Relaxed structures: P63/mmc Ti3AlC2(0001) on R-3 MgTiO3(01-12)

10 cells of Ti3AlC2(0001) on 3 of MgTiO3(01-12), with [1-100] along [01-1-1]; the film is strained by +2.5% and −1.3% in the plane and −0.2% along its normal. The learned potential PET-MAD placed the film on the substrate, for up to three pairs of terminations. DFT then relaxed up to 6 Å on each side of the interface, with the rest of the substrate held and the rest of the film rigid, and the same atoms of each slab alone.

The interface (20 Al, 40 C, 30 Mg, 90 O and 90 Ti atoms), relaxed in r2SCAN+rVV10:
270
Lattice="0 5.4458 0 -15.1338 0 0 0 0 50.4" pbc="T T F"
O -10.795 3.89 7.608
O -5.751 3.89 7.608
O -0.706 3.89 7.608
O -11.695 1.094 7.733
O -6.65 1.094 7.733
O -1.605 1.094 7.733
Mg -12.48 2.95 8.038
Mg -7.435 2.95 8.038
Mg -2.391 2.95 8.038
Ti -10.278 0.079 8.133
Ti -5.234 0.079 8.133
Ti -0.189 0.079 8.133
O -14.071 1.642 8.603
O -9.027 1.642 8.603
O -3.982 1.642 8.603
O -13.549 4.521 8.755
O -8.505 4.521 8.755
O -3.46 4.521 8.755
Ti -12.718 0.558 9.486
Ti -7.674 0.558 9.486
Ti -2.629 0.558 9.486
Mg -15.068 3.153 9.498
Mg -10.023 3.153 9.498
Mg -4.978 3.153 9.498
O -10.93 5.251 9.855
O -5.886 5.251 9.855
O -0.841 5.251 9.855
O -11.895 2.476 9.978
O -6.851 2.476 9.978
O -1.806 2.476 9.978
O -13.325 0.663 11.241
O -8.28 0.663 11.241
O -3.236 0.663 11.241
O -14.285 3.347 11.378
O -9.241 3.347 11.378
O -4.196 3.347 11.378
Ti -12.599 2.595 11.674
Ti -7.554 2.595 11.674
Ti -2.51 2.595 11.674
Mg -10.093 5.286 11.694
Mg -5.049 5.286 11.694
Mg -0.004 5.286 11.694
O -11.623 3.998 12.414
O -6.578 3.998 12.414
O -1.534 3.998 12.414
O -11.073 1.432 12.5
O -6.029 1.432 12.5
O -0.984 1.432 12.5
Mg -12.611 0.131 13.224
Mg -7.567 0.131 13.224
Mg -2.522 0.131 13.224
Ti -10.089 2.844 13.23
Ti -5.045 2.844 13.23
Ti 0 2.844 13.23
O -13.453 2.078 13.519
O -8.409 2.078 13.519
O -3.364 2.078 13.519
O -14.437 4.775 13.634
O -9.393 4.775 13.634
O -4.348 4.775 13.634
O -10.786 2.989 14.959
O -5.741 2.989 14.959
O -0.697 2.989 14.959
O -11.77 0.241 15.074
O -6.725 0.241 15.074
O -1.68 0.241 15.074
Mg -12.611 2.188 15.369
Mg -7.567 2.188 15.369
Mg -2.522 2.188 15.369
Ti -10.089 4.92 15.363
Ti -5.045 4.92 15.363
Ti 0 4.92 15.363
O -14.15 0.886 16.094
O -9.105 0.886 16.094
O -4.061 0.886 16.094
O -13.595 3.769 16.191
O -8.551 3.769 16.191
O -3.506 3.769 16.191
Mg -10.089 2.467 16.916
Mg -5.045 2.467 16.916
Mg 0 2.467 16.916
Ti -12.611 5.181 16.922
Ti -7.567 5.181 16.922
Ti -2.522 5.181 16.922
O -10.931 4.414 17.211
O -5.886 4.414 17.211
O -0.842 4.414 17.211
O -11.915 1.666 17.326
O -6.87 1.666 17.326
O -1.826 1.666 17.326
O -13.308 5.325 18.651
O -8.263 5.325 18.651
O -3.219 5.325 18.651
O -14.292 2.578 18.766
O -9.247 2.578 18.766
O -4.203 2.578 18.766
Ti -12.611 1.811 19.055
Ti -7.567 1.811 19.055
Ti -2.522 1.811 19.055
Mg -10.089 4.525 19.061
Mg -5.045 4.525 19.061
Mg 0 4.525 19.061
O -11.623 3.218 19.811
O -6.59 3.225 19.798
O -1.55 3.219 19.77
O -11.082 0.659 19.895
O -6.026 0.675 19.889
O -0.991 0.667 19.861
Ti -15.131 2.071 20.584
Ti -10.105 2.077 20.605
Ti -5.027 2.098 20.629
Mg -12.624 4.791 20.622
Mg -7.521 4.832 20.607
Mg -2.541 4.796 20.609
O -13.466 1.274 20.9
O -8.429 1.311 20.89
O -3.38 1.303 20.931
O -14.43 3.969 21.003
O -9.349 4.007 20.994
O -4.346 3.957 21.083
O -0.75 2.196 22.291
O -10.801 2.246 22.401
O -5.785 2.227 22.377
O -1.655 4.917 22.409
O -11.678 4.97 22.509
O -6.674 5.033 22.503
Mg -12.604 1.387 22.719
Mg -7.629 1.458 22.697
Ti -10.012 4.133 22.688
Mg -2.535 1.369 22.812
Ti -5.101 4.125 22.847
Ti -0.023 4.083 22.761
O -9.053 0.114 23.439
O -14.124 0.055 23.549
O -4.04 0.05 23.53
O -13.535 2.936 23.489
O -8.626 2.975 23.66
O -3.481 2.862 23.927
Mg -15.124 1.652 24.073
Mg -10.141 1.608 24.242
Mg -5.083 1.652 24.166
Ti -12.62 4.389 24.234
Ti -7.578 4.433 24.295
Ti -2.421 4.392 24.254
O -0.697 3.466 24.563
O -1.628 0.715 24.744
O -5.891 3.53 24.705
O -12.069 0.846 25.007
O -11.038 3.631 25.139
O -6.597 0.752 25.169
Ti -0.454 3.137 26.542
Ti -13.914 0.271 26.58
Ti -11 0.269 26.625
Ti -5.067 0.255 26.644
Ti -2.007 0.329 26.601
Ti -12.453 2.977 26.615
Ti -6.527 2.989 26.59
Ti -9.534 3.104 26.621
Ti -3.469 3.068 26.594
Ti -7.986 0.347 26.656
C -14.053 2.106 27.58
C -4.993 2.086 27.628
C -1.956 2.16 27.612
C -0.411 4.874 27.596
C -10.997 2.101 27.701
C -8.012 2.137 27.691
C -12.512 4.819 27.696
C -9.498 4.829 27.714
C -6.495 4.814 27.712
C -3.492 4.809 27.694
Ti -0.424 1.217 28.919
Ti -14.047 3.925 28.947
Ti -12.535 1.203 28.965
Ti -9.51 1.213 28.978
Ti -6.49 1.207 28.981
Ti -3.472 1.201 28.956
Ti -11.025 3.921 28.987
Ti -8 3.922 28.98
Ti -4.974 3.913 28.964
Ti -1.952 3.946 28.957
C -14.057 0.304 30.233
C -4.97 0.301 30.249
C -1.943 0.307 30.228
C -12.544 3.021 30.248
C -3.457 3.019 30.241
C -0.434 3.028 30.225
C -11.026 0.301 30.255
C -7.998 0.302 30.256
C -9.509 3.023 30.262
C -6.485 3.022 30.257
Ti -14.053 2.109 31.316
Ti -11.026 2.109 31.316
Ti -7.999 2.109 31.316
Ti -4.973 2.109 31.316
Ti -1.946 2.109 31.316
Ti -12.539 4.832 31.316
Ti -9.513 4.832 31.316
Ti -6.486 4.832 31.316
Ti -3.459 4.832 31.316
Ti -0.432 4.832 31.316
Al -12.539 1.194 33.597
Al -9.512 1.194 33.597
Al -6.486 1.194 33.597
Al -3.459 1.194 33.597
Al -0.432 1.194 33.597
Al -14.053 3.917 33.597
Al -11.026 3.917 33.597
Al -7.999 3.917 33.597
Al -4.972 3.917 33.597
Al -1.946 3.917 33.597
Ti -14.053 2.108 35.877
Ti -11.026 2.108 35.877
Ti -7.999 2.108 35.877
Ti -4.972 2.108 35.877
Ti -1.946 2.108 35.877
Ti -12.539 4.831 35.877
Ti -9.512 4.831 35.877
Ti -6.486 4.831 35.877
Ti -3.459 4.831 35.877
Ti -0.432 4.831 35.877
C -14.053 0.299 36.948
C -11.026 0.299 36.948
C -7.999 0.299 36.948
C -4.972 0.299 36.948
C -1.946 0.299 36.948
C -12.539 3.022 36.948
C -9.512 3.022 36.948
C -6.486 3.022 36.948
C -3.459 3.022 36.948
C -0.432 3.022 36.948
Ti -12.541 1.206 38.234
Ti -9.514 1.206 38.234
Ti -6.487 1.206 38.234
Ti -3.46 1.206 38.234
Ti -0.434 1.206 38.234
Ti -14.054 3.929 38.234
Ti -11.027 3.929 38.234
Ti -8 3.929 38.234
Ti -4.974 3.929 38.234
Ti -1.947 3.929 38.234
C -14.053 2.113 39.514
C -11.027 2.113 39.514
C -8 2.113 39.514
C -4.973 2.113 39.514
C -1.946 2.113 39.514
C -12.54 4.836 39.514
C -9.513 4.836 39.514
C -6.487 4.836 39.514
C -3.46 4.836 39.514
C -0.433 4.836 39.514
Ti -14.054 0.303 40.593
Ti -11.027 0.303 40.593
Ti -8 0.303 40.593
Ti -4.973 0.303 40.593
Ti -1.947 0.303 40.593
Ti -12.54 3.026 40.593
Ti -9.514 3.026 40.593
Ti -6.487 3.026 40.593
Ti -3.46 3.026 40.593
Ti -0.433 3.026 40.593
Al -12.535 1.236 42.828
Al -9.508 1.236 42.828
Al -6.482 1.236 42.828
Al -3.455 1.236 42.828
Al -0.428 1.236 42.828
Al -14.049 3.959 42.828
Al -11.022 3.959 42.828
Al -7.995 3.959 42.828
Al -4.968 3.959 42.828
Al -1.942 3.959 42.828

The strained slab of P63/mmc Ti3AlC2(0001) alone (20 Al, 40 C and 60 Ti atoms), relaxed in r2SCAN+rVV10:
120
Lattice="0 5.4458 0 -15.1338 0 0 0 0 30.24" pbc="T T F"
Ti -14.014 0.322 7.026
Ti -10.988 0.322 7.026
Ti -7.961 0.321 7.026
Ti -4.934 0.321 7.026
Ti -1.907 0.322 7.026
Ti -12.501 3.044 7.026
Ti -9.474 3.044 7.026
Ti -6.447 3.044 7.026
Ti -3.421 3.044 7.026
Ti -0.394 3.044 7.026
C -14.014 2.126 8.033
C -10.988 2.126 8.033
C -7.961 2.126 8.033
C -4.934 2.126 8.033
C -1.907 2.126 8.033
C -12.501 4.849 8.033
C -9.474 4.848 8.033
C -6.447 4.848 8.033
C -3.421 4.848 8.033
C -0.394 4.848 8.033
Ti -12.501 1.221 9.362
Ti -9.474 1.221 9.362
Ti -6.447 1.221 9.362
Ti -3.421 1.221 9.362
Ti -0.394 1.221 9.362
Ti -14.014 3.944 9.362
Ti -10.987 3.944 9.362
Ti -7.961 3.944 9.362
Ti -4.934 3.944 9.362
Ti -1.907 3.944 9.362
C -14.014 0.314 10.636
C -10.988 0.314 10.637
C -7.961 0.314 10.636
C -4.934 0.314 10.637
C -1.907 0.314 10.636
C -12.501 3.037 10.637
C -9.474 3.037 10.636
C -6.447 3.037 10.636
C -3.421 3.037 10.636
C -0.394 3.037 10.636
Ti -14.014 2.121 11.703
Ti -10.988 2.121 11.703
Ti -7.961 2.121 11.703
Ti -4.934 2.121 11.703
Ti -1.907 2.121 11.703
Ti -12.501 4.844 11.703
Ti -9.474 4.844 11.703
Ti -6.447 4.844 11.703
Ti -3.421 4.844 11.703
Ti -0.394 4.844 11.703
Al -12.501 1.207 13.984
Al -9.474 1.207 13.984
Al -6.447 1.207 13.984
Al -3.42 1.207 13.984
Al -0.394 1.207 13.984
Al -14.014 3.93 13.984
Al -10.987 3.93 13.984
Al -7.96 3.93 13.984
Al -4.934 3.93 13.984
Al -1.907 3.93 13.984
Ti -14.014 2.121 16.265
Ti -10.987 2.121 16.265
Ti -7.961 2.121 16.265
Ti -4.934 2.121 16.265
Ti -1.907 2.121 16.265
Ti -12.501 4.844 16.265
Ti -9.474 4.844 16.265
Ti -6.447 4.844 16.265
Ti -3.421 4.844 16.265
Ti -0.394 4.844 16.265
C -14.014 0.312 17.336
C -10.987 0.312 17.336
C -7.961 0.312 17.336
C -4.934 0.312 17.336
C -1.907 0.312 17.336
C -12.501 3.035 17.336
C -9.474 3.035 17.336
C -6.447 3.035 17.336
C -3.421 3.035 17.336
C -0.394 3.035 17.336
Ti -12.502 1.219 18.621
Ti -9.475 1.219 18.621
Ti -6.449 1.219 18.621
Ti -3.422 1.219 18.621
Ti -0.395 1.219 18.621
Ti -14.015 3.942 18.621
Ti -10.989 3.942 18.621
Ti -7.962 3.942 18.621
Ti -4.935 3.942 18.621
Ti -1.909 3.942 18.621
C -14.015 2.126 19.901
C -10.988 2.126 19.901
C -7.961 2.126 19.901
C -4.935 2.126 19.901
C -1.908 2.126 19.901
C -12.502 4.848 19.901
C -9.475 4.848 19.901
C -6.448 4.848 19.901
C -3.421 4.848 19.901
C -0.395 4.848 19.901
Ti -14.015 0.316 20.981
Ti -10.989 0.316 20.981
Ti -7.962 0.316 20.981
Ti -4.935 0.316 20.981
Ti -1.908 0.316 20.981
Ti -12.502 3.038 20.981
Ti -9.475 3.038 20.981
Ti -6.448 3.038 20.981
Ti -3.422 3.038 20.981
Ti -0.395 3.038 20.981
Al -12.497 1.249 23.216
Al -9.47 1.249 23.216
Al -6.443 1.249 23.216
Al -3.416 1.249 23.216
Al -0.39 1.249 23.216
Al -14.01 3.972 23.216
Al -10.983 3.972 23.216
Al -7.957 3.972 23.216
Al -4.93 3.972 23.216
Al -1.903 3.972 23.216

The interface (20 Al, 40 C, 30 Mg, 90 O and 90 Ti atoms), relaxed in r2SCAN+rVV10:
270
Lattice="0 5.4458 0 -15.1338 0 0 0 0 50.4" pbc="T T F"
O -10.795 3.89 7.614
O -5.751 3.89 7.614
O -0.706 3.89 7.614
O -11.695 1.094 7.739
O -6.65 1.094 7.739
O -1.605 1.094 7.739
Mg -12.48 2.95 8.044
Mg -7.435 2.95 8.044
Mg -2.391 2.95 8.044
Ti -10.278 0.079 8.139
Ti -5.234 0.079 8.139
Ti -0.189 0.079 8.139
O -14.071 1.642 8.61
O -9.027 1.642 8.61
O -3.982 1.642 8.61
O -13.549 4.521 8.762
O -8.505 4.521 8.762
O -3.46 4.521 8.762
Ti -12.718 0.558 9.493
Ti -7.674 0.558 9.493
Ti -2.629 0.558 9.493
Mg -15.068 3.153 9.504
Mg -10.023 3.153 9.504
Mg -4.978 3.153 9.504
O -10.93 5.251 9.862
O -5.886 5.251 9.862
O -0.841 5.251 9.862
O -11.895 2.476 9.984
O -6.851 2.476 9.984
O -1.806 2.476 9.984
O -13.325 0.663 11.247
O -8.28 0.663 11.247
O -3.236 0.663 11.247
O -14.285 3.347 11.384
O -9.241 3.347 11.384
O -4.196 3.347 11.384
Ti -12.599 2.595 11.68
Ti -7.554 2.595 11.68
Ti -2.51 2.595 11.68
Mg -10.093 5.286 11.7
Mg -5.049 5.286 11.7
Mg -0.004 5.286 11.7
O -11.623 3.998 12.42
O -6.578 3.998 12.42
O -1.534 3.998 12.42
O -11.073 1.432 12.506
O -6.029 1.432 12.506
O -0.984 1.432 12.506
Mg -12.611 0.131 13.231
Mg -7.567 0.131 13.231
Mg -2.522 0.131 13.231
Ti -10.089 2.844 13.237
Ti -5.045 2.844 13.237
Ti 0 2.844 13.237
O -13.453 2.078 13.526
O -8.409 2.078 13.526
O -3.364 2.078 13.526
O -14.437 4.775 13.641
O -9.393 4.775 13.641
O -4.348 4.775 13.641
O -10.786 2.989 14.966
O -5.741 2.989 14.966
O -0.697 2.989 14.966
O -11.77 0.241 15.081
O -6.725 0.241 15.081
O -1.68 0.241 15.081
Mg -12.611 2.188 15.376
Mg -7.567 2.188 15.376
Mg -2.522 2.188 15.376
Ti -10.089 4.92 15.37
Ti -5.045 4.92 15.37
Ti 0 4.92 15.37
O -14.15 0.886 16.1
O -9.105 0.886 16.1
O -4.061 0.886 16.1
O -13.595 3.769 16.198
O -8.551 3.769 16.198
O -3.506 3.769 16.198
Mg -10.089 2.467 16.922
Mg -5.045 2.467 16.922
Mg 0 2.467 16.922
Ti -12.611 5.181 16.928
Ti -7.567 5.181 16.928
Ti -2.522 5.181 16.928
O -10.931 4.414 17.217
O -5.886 4.414 17.217
O -0.842 4.414 17.217
O -11.915 1.666 17.332
O -6.87 1.666 17.332
O -1.826 1.666 17.332
O -13.308 5.325 18.657
O -8.263 5.325 18.657
O -3.219 5.325 18.657
O -14.292 2.578 18.772
O -9.247 2.578 18.772
O -4.203 2.578 18.772
Ti -12.611 1.811 19.061
Ti -7.567 1.811 19.061
Ti -2.522 1.811 19.061
Mg -10.089 4.525 19.067
Mg -5.045 4.525 19.067
Mg 0 4.525 19.067
O -11.625 3.212 19.793
O -6.591 3.218 19.791
O -1.545 3.218 19.781
O -11.073 0.654 19.894
O -6.031 0.671 19.895
O -0.988 0.666 19.883
Ti -10.088 2.052 20.608
Ti -5.046 2.081 20.64
Ti -0.001 2.074 20.608
Mg -12.628 4.784 20.61
Mg -7.534 4.812 20.634
Mg -2.536 4.802 20.611
O -13.462 1.289 20.892
O -8.416 1.309 20.923
O -3.378 1.311 20.916
O -14.441 3.972 21.017
O -9.375 4.007 21.018
O -4.36 4.004 21.039
O -10.807 2.218 22.338
O -0.737 2.218 22.326
O -5.758 2.226 22.37
O -1.689 4.913 22.443
O -11.737 4.902 22.466
O -6.702 4.901 22.492
Mg -12.621 1.42 22.722
Ti -10.003 4.104 22.734
Ti -0.075 4.129 22.744
Mg -7.588 1.436 22.803
Mg -2.538 1.42 22.787
Ti -5.021 4.15 22.787
O -14.167 0.088 23.417
O -9.13 0.113 23.489
O -4.038 0.12 23.531
O -13.592 2.96 23.538
O -8.624 3.013 23.605
O -3.502 3.01 23.611
Ti -12.631 4.438 24.138
Mg -15.097 1.69 24.162
Mg -10.196 1.686 24.258
Mg -5.066 1.711 24.266
Ti -7.6 4.508 24.392
Ti -2.525 4.487 24.395
O -12.069 0.822 24.732
O -11.106 3.522 24.749
O -5.887 3.615 24.729
O -0.661 3.594 24.659
O -1.6 0.764 24.777
O -6.873 0.854 24.767
Al -12.747 0.877 26.44
Al -15.1 3.647 26.404
Al -1.355 0.838 26.583
Al -7.071 0.975 26.572
Al -11.329 3.514 26.597
Al -5.598 3.664 26.556
Al -9.835 0.688 26.829
Al -4.105 0.799 26.808
Al -2.809 3.482 26.811
Al -8.554 3.623 26.782
Ti -14.685 1.793 28.699
Ti -13.142 4.513 28.717
Ti -11.601 1.779 28.804
Ti -1.093 4.515 28.825
Ti -8.582 1.806 28.902
Ti -5.593 1.822 28.858
Ti -2.588 1.783 28.887
Ti -10.107 4.495 28.9
Ti -4.109 4.525 28.924
Ti -7.093 4.553 28.881
C -13.163 2.706 29.821
C -14.663 5.433 29.826
C -10.126 2.69 29.945
C -1.033 2.705 29.886
C -11.663 5.42 29.893
C -5.6 0.011 29.962
C -7.093 2.732 29.954
C -4.088 2.704 29.963
C -8.607 5.431 29.968
C -2.567 5.421 29.954
Ti -13.165 0.89 31.159
Ti -10.139 0.89 31.211
Ti -7.1 0.9 31.226
Ti -4.079 0.897 31.224
Ti -1.032 0.892 31.188
Ti -14.663 3.611 31.16
Ti -11.662 3.607 31.188
Ti -8.615 3.616 31.225
Ti -5.594 3.617 31.229
Ti -2.555 3.61 31.216
C -14.671 1.796 32.492
C -11.644 1.796 32.492
C -8.617 1.796 32.492
C -5.59 1.796 32.492
C -2.564 1.796 32.492
C -13.157 4.519 32.492
C -10.131 4.519 32.492
C -7.104 4.519 32.492
C -4.077 4.519 32.492
C -1.05 4.519 32.492
Ti -13.157 2.71 33.562
Ti -10.131 2.71 33.562
Ti -7.104 2.71 33.562
Ti -4.077 2.71 33.562
Ti -1.05 2.71 33.562
Ti -14.671 5.433 33.562
Ti -11.644 5.433 33.562
Ti -8.617 5.433 33.562
Ti -5.59 5.433 33.562
Ti -2.564 5.433 33.562
Al -13.157 0.901 35.843
Al -10.13 0.901 35.843
Al -7.103 0.901 35.843
Al -4.077 0.901 35.843
Al -1.05 0.901 35.843
Al -14.67 3.624 35.843
Al -11.644 3.624 35.843
Al -8.617 3.624 35.843
Al -5.59 3.624 35.843
Al -2.563 3.624 35.843
Ti -13.157 2.709 38.124
Ti -10.13 2.709 38.124
Ti -7.104 2.709 38.124
Ti -4.077 2.709 38.124
Ti -1.05 2.709 38.124
Ti -14.671 5.432 38.124
Ti -11.644 5.432 38.124
Ti -8.617 5.432 38.124
Ti -5.59 5.432 38.124
Ti -2.564 5.432 38.124
C -14.67 1.796 39.189
C -11.643 1.796 39.189
C -8.616 1.796 39.189
C -5.589 1.796 39.189
C -2.563 1.796 39.189
C -13.156 4.519 39.189
C -10.129 4.519 39.189
C -7.103 4.519 39.189
C -4.076 4.519 39.189
C -1.049 4.519 39.189
Ti -13.16 0.888 40.461
Ti -10.133 0.888 40.461
Ti -7.106 0.888 40.461
Ti -4.079 0.888 40.461
Ti -1.053 0.888 40.461
Ti -14.673 3.611 40.461
Ti -11.646 3.611 40.461
Ti -8.62 3.611 40.461
Ti -5.593 3.611 40.461
Ti -2.566 3.611 40.461
C -13.158 2.701 41.783
C -10.131 2.701 41.783
C -7.104 2.701 41.783
C -4.077 2.701 41.783
C -1.051 2.701 41.783
C -14.671 5.424 41.783
C -11.644 5.424 41.783
C -8.618 5.424 41.783
C -5.591 5.424 41.783
C -2.564 5.424 41.783
Ti -14.672 1.784 42.797
Ti -11.645 1.784 42.797
Ti -8.618 1.784 42.797
Ti -5.592 1.784 42.797
Ti -2.565 1.784 42.797
Ti -13.159 4.506 42.797
Ti -10.132 4.506 42.797
Ti -7.105 4.506 42.797
Ti -4.078 4.506 42.797
Ti -1.052 4.506 42.797

The strained slab of P63/mmc Ti3AlC2(0001) alone (20 Al, 40 C and 60 Ti atoms), relaxed in r2SCAN+rVV10:
120
Lattice="0 5.4458 0 -15.1338 0 0 0 0 30.24" pbc="T T F"
Al -13.164 0.861 7.027
Al -10.138 0.861 7.027
Al -7.111 0.861 7.027
Al -4.084 0.861 7.027
Al -1.057 0.861 7.027
Al -14.678 3.584 7.027
Al -11.651 3.584 7.027
Al -8.624 3.584 7.027
Al -5.598 3.584 7.027
Al -2.571 3.584 7.027
Ti -14.685 1.792 9.264
Ti -11.658 1.792 9.264
Ti -8.632 1.792 9.264
Ti -5.605 1.792 9.264
Ti -2.578 1.792 9.264
Ti -13.172 4.515 9.264
Ti -10.145 4.515 9.264
Ti -7.118 4.515 9.264
Ti -4.091 4.515 9.264
Ti -1.065 4.515 9.264
C -13.171 2.704 10.341
C -10.144 2.704 10.341
C -7.118 2.704 10.341
C -4.091 2.704 10.341
C -1.064 2.704 10.341
C -14.684 5.426 10.341
C -11.658 5.426 10.341
C -8.631 5.426 10.341
C -5.604 5.426 10.341
C -2.578 5.426 10.341
Ti -13.172 0.888 11.621
Ti -10.145 0.888 11.621
Ti -7.118 0.888 11.621
Ti -4.091 0.888 11.621
Ti -1.065 0.888 11.621
Ti -14.685 3.611 11.621
Ti -11.658 3.611 11.621
Ti -8.632 3.611 11.621
Ti -5.605 3.611 11.621
Ti -2.578 3.611 11.621
C -14.684 1.794 12.907
C -11.657 1.794 12.907
C -8.631 1.794 12.907
C -5.604 1.794 12.907
C -2.577 1.794 12.907
C -13.171 4.517 12.907
C -10.144 4.517 12.907
C -7.117 4.517 12.907
C -4.09 4.517 12.907
C -1.064 4.517 12.907
Ti -13.171 2.708 13.978
Ti -10.144 2.708 13.978
Ti -7.117 2.708 13.978
Ti -4.09 2.708 13.978
Ti -1.064 2.708 13.978
Ti -14.684 5.431 13.978
Ti -11.657 5.431 13.978
Ti -8.631 5.431 13.978
Ti -5.604 5.431 13.978
Ti -2.577 5.431 13.978
Al -13.17 0.899 16.259
Al -10.144 0.899 16.259
Al -7.117 0.899 16.259
Al -4.09 0.899 16.259
Al -1.063 0.899 16.259
Al -14.684 3.622 16.259
Al -11.657 3.622 16.259
Al -8.63 3.622 16.259
Al -5.604 3.622 16.259
Al -2.577 3.622 16.259
Ti -13.171 2.707 18.54
Ti -10.144 2.707 18.54
Ti -7.117 2.707 18.54
Ti -4.09 2.707 18.54
Ti -1.064 2.707 18.54
Ti -14.684 5.43 18.54
Ti -11.657 5.43 18.54
Ti -8.63 5.43 18.54
Ti -5.604 5.43 18.54
Ti -2.577 5.43 18.54
C -14.683 1.794 19.605
C -11.656 1.794 19.605
C -8.63 1.794 19.605
C -5.603 1.794 19.605
C -2.576 1.794 19.605
C -13.17 4.517 19.605
C -10.143 4.517 19.605
C -7.116 4.517 19.605
C -4.089 4.517 19.605
C -1.063 4.517 19.605
Ti -13.173 0.886 20.877
Ti -10.146 0.886 20.877
Ti -7.12 0.886 20.877
Ti -4.093 0.886 20.877
Ti -1.066 0.886 20.877
Ti -14.687 3.609 20.877
Ti -11.66 3.609 20.877
Ti -8.633 3.609 20.877
Ti -5.606 3.609 20.877
Ti -2.579 3.609 20.877
C -13.171 2.699 22.198
C -10.144 2.699 22.198
C -7.118 2.699 22.198
C -4.091 2.699 22.198
C -1.064 2.699 22.198
C -14.684 5.422 22.198
C -11.658 5.422 22.198
C -8.631 5.422 22.198
C -5.604 5.422 22.198
C -2.577 5.422 22.198
Ti -14.685 1.782 23.213
Ti -11.659 1.782 23.213
Ti -8.632 1.782 23.213
Ti -5.605 1.782 23.213
Ti -2.578 1.782 23.213
Ti -13.172 4.504 23.213
Ti -10.145 4.504 23.213
Ti -7.118 4.504 23.213
Ti -4.092 4.504 23.213
Ti -1.065 4.504 23.213
